Relaxed structures from a DFT study of Ga on Al's site at the 1/2⟨110⟩ edge dislocation in Al (Fm-3m)

They can include metastable forms and reference structures, such as a clean host or a free molecule. Learned potentials proposed many of the starting structures, and made any amorphous part.

The defect in the perfect supercell (Al287Ga), relaxed in PBEsol with the first 48 atoms held:
288
Lattice="22.7141 0 0 11.357 20.8642 0 0 0 9.8355" pbc="T T T"
Al 5.679 6.955 0
Al 8.518 6.955 0
Al 11.357 6.955 0
Al 14.196 6.955 0
Al 9.937 2.318 0.82
Al 18.455 9.273 0.82
Al 21.294 9.273 0.82
Al 24.134 9.273 0.82
Al 21.294 16.228 0.82
Al 8.518 4.637 1.639
Al 11.357 4.637 1.639
Al 19.875 11.591 1.639
Al 22.714 11.591 1.639
Al 9.937 0 2.459
Al 7.098 6.955 2.459
Al 9.937 6.955 2.459
Al 12.777 6.955 2.459
Al 21.294 13.91 2.459
Al 17.036 9.273 3.279
Al 19.875 9.273 3.279
Al 22.714 9.273 3.279
Al 25.553 9.273 3.279
Al 9.937 4.637 4.098
Al 21.294 11.591 4.098
Al 5.679 6.955 4.918
Al 8.518 6.955 4.918
Al 11.357 6.955 4.918
Al 14.196 6.955 4.918
Al 9.937 2.318 5.737
Al 18.455 9.273 5.737
Al 21.294 9.273 5.737
Al 24.134 9.273 5.737
Al 21.294 16.228 5.737
Al 8.518 4.637 6.557
Al 11.357 4.637 6.557
Al 19.875 11.591 6.557
Al 22.714 11.591 6.557
Al 9.937 0 7.377
Al 7.098 6.955 7.377
Al 9.937 6.955 7.377
Al 12.777 6.955 7.377
Al 21.294 13.91 7.377
Al 17.036 9.273 8.196
Al 19.875 9.273 8.196
Al 22.714 9.273 8.196
Al 25.553 9.273 8.196
Al 9.937 4.637 9.016
Al 21.294 11.591 9.016
Al 0.005 0.006 0.002
Al 2.842 0.001 0.001
Al 5.679 0 0
Al 8.518 0 0
Al 11.356 0 0
Al 14.195 0 0
Al 17.033 0.001 0.001
Al 19.87 0.006 0.002
Al 17.035 6.955 0
Al 19.874 6.955 0
Al 22.714 6.955 0
Al 25.554 6.955 0
Al 8.518 13.908 0
Al 11.357 13.907 0.001
Al 14.195 13.91 0
Al 17.036 13.909 0
Al 19.875 13.909 0
Al 22.713 13.91 0
Al 25.553 13.909 0
Al 28.393 13.911 0
Al 1.421 2.32 0.82
Al 4.259 2.319 0.82
Al 7.098 2.319 0.82
Al 12.776 2.319 0.82
Al 15.615 2.319 0.82
Al 18.454 2.32 0.82
Al 21.294 2.321 0.819
Al 7.098 9.273 0.819
Al 9.937 9.273 0.82
Al 12.777 9.273 0.82
Al 15.616 9.273 0.819
Al 26.973 9.273 0.82
Al 9.937 16.222 0.824
Al 12.774 16.23 0.818
Al 15.615 16.228 0.819
Al 18.454 16.227 0.819
Al 24.133 16.227 0.819
Al 26.973 16.229 0.82
Al 29.814 16.231 0.819
Al 2.84 4.638 1.639
Al 5.679 4.637 1.639
Al 14.196 4.637 1.639
Al 17.035 4.637 1.64
Al 19.874 4.637 1.639
Al 22.714 4.638 1.639
Al 8.517 11.591 1.64
Al 11.357 11.591 1.64
Al 14.196 11.591 1.639
Al 17.035 11.591 1.639
Al 25.553 11.592 1.639
Al 28.392 11.592 1.639
Al 11.361 18.545 1.646
Al 14.198 18.547 1.639
Al 17.036 18.546 1.639
Al 19.875 18.546 1.639
Al 22.713 18.546 1.639
Al 25.551 18.546 1.64
Al 28.389 18.547 1.64
Al 31.227 18.546 1.645
Al 1.422 0.001 2.459
Al 4.26 0.001 2.46
Al 7.099 0.001 2.459
Al 12.775 0.001 2.459
Al 15.613 0.001 2.461
Al 18.452 0.001 2.46
Al 21.294 -0.002 2.453
Al 4.259 6.955 2.459
Al 15.616 6.955 2.459
Al 18.455 6.955 2.459
Al 21.294 6.955 2.459
Al 24.134 6.955 2.459
Al 9.937 13.909 2.461
Al 12.776 13.911 2.459
Al 15.615 13.91 2.458
Al 18.455 13.909 2.458
Al 24.134 13.909 2.459
Al 26.973 13.91 2.458
Al 29.813 13.911 2.459
Al 2.839 2.319 3.279
Al 5.679 2.319 3.279
Al 8.517 2.319 3.278
Al 11.356 2.319 3.279
Al 14.196 2.319 3.28
Al 17.035 2.319 3.28
Al 19.875 2.318 3.277
Al 22.714 2.318 3.276
Al 5.678 9.274 3.279
Al 8.517 9.273 3.278
Al 11.357 9.273 3.279
Al 14.196 9.273 3.279
Al 11.356 16.228 3.283
Al 14.196 16.228 3.276
Al 17.036 16.228 3.278
Al 19.874 16.227 3.278
Al 22.713 16.228 3.279
Al 25.552 16.228 3.279
Al 28.392 16.228 3.277
Al 31.232 16.228 3.283
Al 4.259 4.636 4.098
Al 7.099 4.637 4.098
Al 12.776 4.637 4.098
Al 15.615 4.636 4.099
Al 18.455 4.636 4.099
Al 21.294 4.637 4.098
Al 24.134 4.636 4.098
Al 7.098 11.592 4.098
Al 9.937 11.591 4.099
Al 12.777 11.591 4.098
Al 15.616 11.591 4.097
Al 18.455 11.591 4.098
Al 24.133 11.591 4.098
Al 26.972 11.592 4.098
Al 12.778 18.546 4.098
Al 15.617 18.546 4.098
Al 18.456 18.545 4.098
Al 21.294 18.546 4.098
Al 24.133 18.547 4.099
Al 26.971 18.546 4.098
Al 29.81 18.546 4.098
Al 32.651 18.546 4.098
Al 0 0 4.914
Al 2.839 0 4.919
Al 5.679 0 4.918
Al 8.518 0 4.918
Al 11.357 0.001 4.918
Al 14.195 0 4.919
Al 17.036 0 4.92
Al 19.875 0 4.914
Al 17.036 6.955 4.918
Al 19.875 6.955 4.917
Al 22.714 6.955 4.918
Al 25.553 6.954 4.918
Al 8.517 13.91 4.921
Al 11.357 13.91 4.919
Al 14.196 13.909 4.916
Al 17.035 13.909 4.917
Al 19.875 13.909 4.917
Al 22.714 13.909 4.918
Al 25.553 13.909 4.918
Al 28.392 13.909 4.918
Al 1.419 2.317 5.737
Al 4.258 2.318 5.738
Al 7.098 2.319 5.738
Al 12.777 2.319 5.738
Al 15.616 2.318 5.738
Al 18.455 2.317 5.738
Al 21.295 2.319 5.735
Al 7.098 9.273 5.737
Al 9.937 9.273 5.737
Al 12.777 9.273 5.737
Al 15.616 9.273 5.737
Al 26.973 9.273 5.738
Al 9.937 16.23 5.743
Al 12.779 16.227 5.737
Al 15.618 16.227 5.735
Al 18.456 16.227 5.737
Al 24.132 16.227 5.737
Al 26.971 16.227 5.736
Al 29.809 16.227 5.737
Al 2.839 4.636 6.557
Al 5.679 4.636 6.557
Al 14.197 4.637 6.558
Al 17.035 4.637 6.557
Al 19.875 4.637 6.556
Al 22.714 4.637 6.556
Al 8.518 11.59 6.557
Al 11.357 11.591 6.557
Al 14.197 11.591 6.557
Al 17.036 11.591 6.557
Al 25.553 11.591 6.557
Al 28.392 11.591 6.557
Al 11.361 18.546 6.551
Al 14.199 18.545 6.556
Al 17.037 18.546 6.557
Al 19.875 18.546 6.557
Al 22.713 18.546 6.557
Al 25.552 18.546 6.557
Al 28.39 18.545 6.557
Al 31.227 18.547 6.551
Al 4.258 -0.001 7.377
Al 7.098 0.001 7.377
Al 12.776 0.001 7.377
Al 15.616 0 7.378
Al 18.457 -0.002 7.379
Al 21.294 0.006 7.372
Al 4.259 6.955 7.377
Al 15.616 6.955 7.377
Al 18.455 6.955 7.377
Al 21.294 6.955 7.376
Al 24.134 6.955 7.377
Al 9.938 13.907 7.378
Al 12.778 13.908 7.377
Al 15.617 13.909 7.376
Al 18.456 13.909 7.377
Al 24.133 13.909 7.377
Al 26.972 13.909 7.376
Al 29.811 13.908 7.377
Al 12.774 20.862 7.378
Al 2.838 2.317 8.197
Al 5.678 2.318 8.196
Al 8.518 2.318 8.196
Al 11.357 2.319 8.197
Al 14.196 2.319 8.197
Al 17.036 2.318 8.197
Al 19.875 2.321 8.196
Al 22.714 2.32 8.196
Al 5.678 9.273 8.196
Al 8.518 9.273 8.196
Al 11.357 9.273 8.196
Al 14.197 9.273 8.197
Al 11.361 16.222 8.195
Al 14.198 16.227 8.195
Al 17.036 16.228 8.196
Al 19.875 16.228 8.196
Al 22.713 16.228 8.197
Al 25.552 16.228 8.196
Al 28.39 16.227 8.196
Al 31.226 16.222 8.195
Al 4.258 4.636 9.016
Al 7.098 4.637 9.016
Al 12.776 4.637 9.016
Al 15.616 4.637 9.016
Al 18.455 4.637 9.015
Al 21.294 4.639 9.015
Al 24.134 4.637 9.017
Al 7.098 11.591 9.015
Al 9.937 11.589 9.017
Al 12.777 11.591 9.017
Al 15.616 11.591 9.016
Al 18.455 11.591 9.016
Al 24.133 11.591 9.016
Al 26.973 11.592 9.016
Al 12.785 18.546 9.015
Al 15.617 18.546 9.016
Al 18.456 18.546 9.016
Al 21.294 18.546 9.016
Al 24.133 18.546 9.016
Al 26.971 18.546 9.016
Al 29.803 18.546 9.017
Ga 32.651 18.546 9.016
